Relaxed structures from a DFT study of CH3CH(CH3)C(CH3)CH3 adsorbed on Ru(0001)

They can include metastable forms and reference structures, such as a clean host or a free molecule. Learned potentials proposed many of the starting structures, and made any amorphous part.

A slab (C6H13Ru64), relaxed in rev-vdW-DF2 with the first 32 atoms held:
83
Lattice="10.8425 0 0 -5.4212 9.3898 0 0 0 25" pbc="T T F"
Ru 0 1.565 6
Ru 2.711 1.565 6
Ru 5.421 1.565 6
Ru 8.132 1.565 6
Ru -1.355 3.912 6
Ru 1.355 3.912 6
Ru 4.066 3.912 6
Ru 6.777 3.912 6
Ru -2.711 6.26 6
Ru 0 6.26 6
Ru 2.711 6.26 6
Ru 5.421 6.26 6
Ru -4.066 8.607 6
Ru -1.355 8.607 6
Ru 1.355 8.607 6
Ru 4.066 8.607 6
Ru 1.355 0.783 8.138
Ru 4.066 0.783 8.138
Ru 6.777 0.783 8.138
Ru 9.487 0.783 8.138
Ru 0 3.13 8.138
Ru 2.711 3.13 8.138
Ru 5.421 3.13 8.138
Ru 8.132 3.13 8.138
Ru -1.355 5.477 8.138
Ru 1.355 5.477 8.138
Ru 4.066 5.477 8.138
Ru 6.777 5.477 8.138
Ru -2.711 7.825 8.138
Ru 0 7.825 8.138
Ru 2.711 7.825 8.138
Ru 5.421 7.825 8.138
Ru 0.004 1.552 10.274
Ru 2.72 1.561 10.272
Ru 5.429 1.56 10.267
Ru 8.14 1.564 10.264
Ru -1.352 3.908 10.265
Ru 1.363 3.915 10.266
Ru 4.068 3.909 10.265
Ru 6.787 3.911 10.27
Ru 2.711 6.249 10.261
Ru -2.705 6.254 10.282
Ru 0.02 6.251 10.259
Ru 5.431 6.254 10.275
Ru -4.056 8.603 10.272
Ru -1.35 8.606 10.28
Ru 1.362 8.608 10.261
Ru 4.07 8.606 10.282
Ru 1.367 0.764 12.328
Ru 4.062 0.795 12.335
Ru 6.784 0.812 12.324
Ru 9.484 0.774 12.331
Ru 0.003 3.106 12.335
Ru 2.735 3.116 12.323
Ru 5.424 3.126 12.332
Ru 8.113 3.122 12.326
Ru -1.366 5.483 12.337
Ru 4.088 5.473 12.326
Ru 6.769 5.473 12.338
Ru -2.723 7.832 12.333
Ru 2.733 7.841 12.326
Ru 5.435 7.827 12.333
Ru -0.009 7.851 12.329
Ru 1.353 5.479 12.391
H 0.377 3.097 14.334
H -0.991 5.441 14.325
H 0.381 7.777 14.435
H 2.208 7.646 14.462
C 1.179 5.697 14.576
C 1.255 7.192 14.839
H 2.453 3.953 15.049
H 3.315 5.501 14.972
C -0.176 5.126 15.065
H -1.223 3.21 15.185
C -0.2 3.608 15.16
C 2.364 5.027 15.276
H 1.254 7.447 15.921
H 0.332 3.256 16.06
H -0.917 6.787 16.307
H 2.291 5.133 16.379
C -0.694 5.715 16.39
H -1.621 5.204 16.688
H 0.045 5.572 17.195

A slab (C6H13Ru64), relaxed in rev-vdW-DF2 with the first 32 atoms held:
83
Lattice="10.8425 0 0 -5.4212 9.3898 0 0 0 25" pbc="T T F"
Ru 0 1.565 6
Ru 2.711 1.565 6
Ru 5.421 1.565 6
Ru 8.132 1.565 6
Ru -1.355 3.912 6
Ru 1.355 3.912 6
Ru 4.066 3.912 6
Ru 6.777 3.912 6
Ru -2.711 6.26 6
Ru 0 6.26 6
Ru 2.711 6.26 6
Ru 5.421 6.26 6
Ru -4.066 8.607 6
Ru -1.355 8.607 6
Ru 1.355 8.607 6
Ru 4.066 8.607 6
Ru 1.355 0.783 8.138
Ru 4.066 0.783 8.138
Ru 6.777 0.783 8.138
Ru 9.487 0.783 8.138
Ru 0 3.13 8.138
Ru 2.711 3.13 8.138
Ru 5.421 3.13 8.138
Ru 8.132 3.13 8.138
Ru -1.355 5.477 8.138
Ru 1.355 5.477 8.138
Ru 4.066 5.477 8.138
Ru 6.777 5.477 8.138
Ru -2.711 7.825 8.138
Ru 0 7.825 8.138
Ru 2.711 7.825 8.138
Ru 5.421 7.825 8.138
Ru 0.004 1.556 10.274
Ru 2.72 1.56 10.271
Ru 5.429 1.562 10.268
Ru 8.143 1.563 10.263
Ru -1.35 3.909 10.274
Ru 1.363 3.918 10.265
Ru 4.071 3.906 10.264
Ru 6.788 3.911 10.266
Ru -2.711 6.256 10.274
Ru 0.017 6.251 10.264
Ru 2.706 6.253 10.265
Ru 5.431 6.253 10.282
Ru -4.061 8.603 10.273
Ru -1.346 8.606 10.273
Ru 1.36 8.605 10.264
Ru 4.073 8.607 10.281
Ru 1.362 0.764 12.326
Ru 4.071 0.783 12.335
Ru 6.779 0.805 12.324
Ru 9.49 0.781 12.333
Ru 0.007 3.113 12.344
Ru 2.729 3.098 12.315
Ru 5.44 3.117 12.324
Ru 8.115 3.121 12.329
Ru -1.369 5.491 12.335
Ru 4.086 5.473 12.335
Ru 6.786 5.472 12.333
Ru -2.717 7.831 12.327
Ru -0.014 7.847 12.318
Ru 2.723 7.848 12.333
Ru 5.444 7.836 12.332
Ru 1.368 5.48 12.401
H -0.308 3.275 14.373
H 3.833 5.548 14.428
H -1.345 5.491 14.472
H 2.588 7.62 14.459
C 1.618 5.632 14.592
H 3.063 3.943 14.744
H 0.799 7.701 14.686
C 2.976 5.024 14.945
C 1.702 7.118 14.941
H 1.289 2.9 15.152
C 0.355 3.463 15.267
C 0.535 4.963 15.48
C -0.837 5.63 15.463
H -0.818 6.708 15.663
H 3.221 5.176 16.02
H 1.888 7.274 16.028
H -0.22 3.007 16.09
H -1.514 5.152 16.189
H 0.92 5.084 16.52

A slab (C6H13Ru64), relaxed in rev-vdW-DF2 with the first 32 atoms held:
83
Lattice="10.8425 0 0 -5.4212 9.3898 0 0 0 25" pbc="T T F"
Ru 0 1.565 6
Ru 2.711 1.565 6
Ru 5.421 1.565 6
Ru 8.132 1.565 6
Ru -1.355 3.912 6
Ru 1.355 3.912 6
Ru 4.066 3.912 6
Ru 6.777 3.912 6
Ru -2.711 6.26 6
Ru 0 6.26 6
Ru 2.711 6.26 6
Ru 5.421 6.26 6
Ru -4.066 8.607 6
Ru -1.355 8.607 6
Ru 1.355 8.607 6
Ru 4.066 8.607 6
Ru 1.355 0.783 8.138
Ru 4.066 0.783 8.138
Ru 6.777 0.783 8.138
Ru 9.487 0.783 8.138
Ru 0 3.13 8.138
Ru 2.711 3.13 8.138
Ru 5.421 3.13 8.138
Ru 8.132 3.13 8.138
Ru -1.355 5.477 8.138
Ru 1.355 5.477 8.138
Ru 4.066 5.477 8.138
Ru 6.777 5.477 8.138
Ru -2.711 7.825 8.138
Ru 0 7.825 8.138
Ru 2.711 7.825 8.138
Ru 5.421 7.825 8.138
Ru 0.009 1.57 10.261
Ru 2.714 1.565 10.265
Ru 5.43 1.561 10.267
Ru 8.134 1.559 10.261
Ru -1.337 3.9 10.259
Ru 1.357 3.904 10.266
Ru 4.074 3.906 10.272
Ru 6.781 3.909 10.28
Ru -2.702 6.258 10.282
Ru 0.005 6.259 10.265
Ru 2.724 6.263 10.274
Ru 5.43 6.254 10.272
Ru -4.056 8.602 10.275
Ru -1.349 8.599 10.27
Ru 1.361 8.601 10.264
Ru 4.069 8.604 10.282
Ru 1.37 0.765 12.326
Ru 4.071 0.782 12.332
Ru 6.755 0.761 12.324
Ru 9.485 0.756 12.326
Ru 2.735 3.116 12.323
Ru 5.409 3.127 12.336
Ru 8.105 3.125 12.329
Ru -1.365 5.484 12.338
Ru 1.377 5.487 12.334
Ru 4.088 5.477 12.327
Ru 6.765 5.485 12.333
Ru -2.71 7.834 12.338
Ru -0.003 7.846 12.326
Ru 2.717 7.832 12.331
Ru 5.426 7.812 12.333
Ru -0.002 3.131 12.391
H -1.132 5.18 14.331
H 1.584 5.16 14.326
H 8.369 2.831 14.44
H 9.391 1.311 14.465
C -0.272 3.173 14.577
C 9.311 2.363 14.842
H 0.962 1.417 14.968
H 1.876 2.934 15.045
C -0.449 4.632 15.067
C 0.856 5.408 15.154
H 0.693 6.494 15.178
C 0.9 2.477 15.274
H 9.093 2.236 15.925
H 1.431 5.124 16.052
H -2.249 4.445 16.323
H 0.774 2.486 16.377
C -1.208 4.787 16.397
H -1.226 5.846 16.695
H -0.709 4.218 17.199

A slab (C6H13Ru64), relaxed in rev-vdW-DF2 with the first 32 atoms held:
83
Lattice="10.8425 0 0 -5.4212 9.3898 0 0 0 25" pbc="T T F"
Ru 0 1.565 6
Ru 2.711 1.565 6
Ru 5.421 1.565 6
Ru 8.132 1.565 6
Ru -1.355 3.912 6
Ru 1.355 3.912 6
Ru 4.066 3.912 6
Ru 6.777 3.912 6
Ru -2.711 6.26 6
Ru 0 6.26 6
Ru 2.711 6.26 6
Ru 5.421 6.26 6
Ru -4.066 8.607 6
Ru -1.355 8.607 6
Ru 1.355 8.607 6
Ru 4.066 8.607 6
Ru 1.355 0.783 8.138
Ru 4.066 0.783 8.138
Ru 6.777 0.783 8.138
Ru 9.487 0.783 8.138
Ru 0 3.13 8.138
Ru 2.711 3.13 8.138
Ru 5.421 3.13 8.138
Ru 8.132 3.13 8.138
Ru -1.355 5.477 8.138
Ru 1.355 5.477 8.138
Ru 4.066 5.477 8.138
Ru 6.777 5.477 8.138
Ru -2.711 7.825 8.138
Ru 0 7.825 8.138
Ru 2.711 7.825 8.138
Ru 5.421 7.825 8.138
Ru 0.006 1.557 10.267
Ru 2.716 1.563 10.274
Ru 5.427 1.561 10.271
Ru 8.14 1.563 10.274
Ru -1.351 3.908 10.269
Ru 1.366 3.907 10.268
Ru 4.077 3.905 10.259
Ru 6.78 3.907 10.258
Ru -2.699 6.268 10.259
Ru 0.005 6.27 10.26
Ru 2.712 6.269 10.26
Ru 5.429 6.259 10.262
Ru -4.06 8.601 10.271
Ru -1.332 8.592 10.281
Ru 1.347 8.593 10.278
Ru 4.073 8.602 10.27
Ru 1.335 0.785 12.32
Ru 4.045 0.792 12.338
Ru 6.806 0.795 12.341
Ru 9.514 0.785 12.32
Ru 0.004 3.105 12.326
Ru 2.701 3.16 12.321
Ru 5.426 3.172 12.315
Ru 8.147 3.157 12.32
Ru -1.41 5.436 12.339
Ru 1.412 5.439 12.333
Ru 4.064 5.473 12.323
Ru 6.782 5.474 12.324
Ru -2.732 7.802 12.324
Ru 2.741 7.803 12.324
Ru 5.422 7.82 12.333
Ru 0.002 7.895 12.671
H 0.007 6.139 13.287
H 4.108 1.32 14.293
H 6.749 1.312 14.302
C 0.002 8.962 14.706
H -2.183 9.237 14.914
H 2.188 9.221 14.916
C 4.182 0.398 14.957
C 6.669 0.388 14.962
H -2.187 7.234 15.013
H 2.176 7.217 15.019
C -0.004 7.562 14.966
H -1.206 5.796 15.323
H 1.183 5.788 15.333
C -1.257 6.884 15.483
C 1.242 6.876 15.489
H 4.248 0.887 15.95
H 6.606 0.872 15.958
H -1.338 7.057 16.575
H 1.322 7.053 16.579
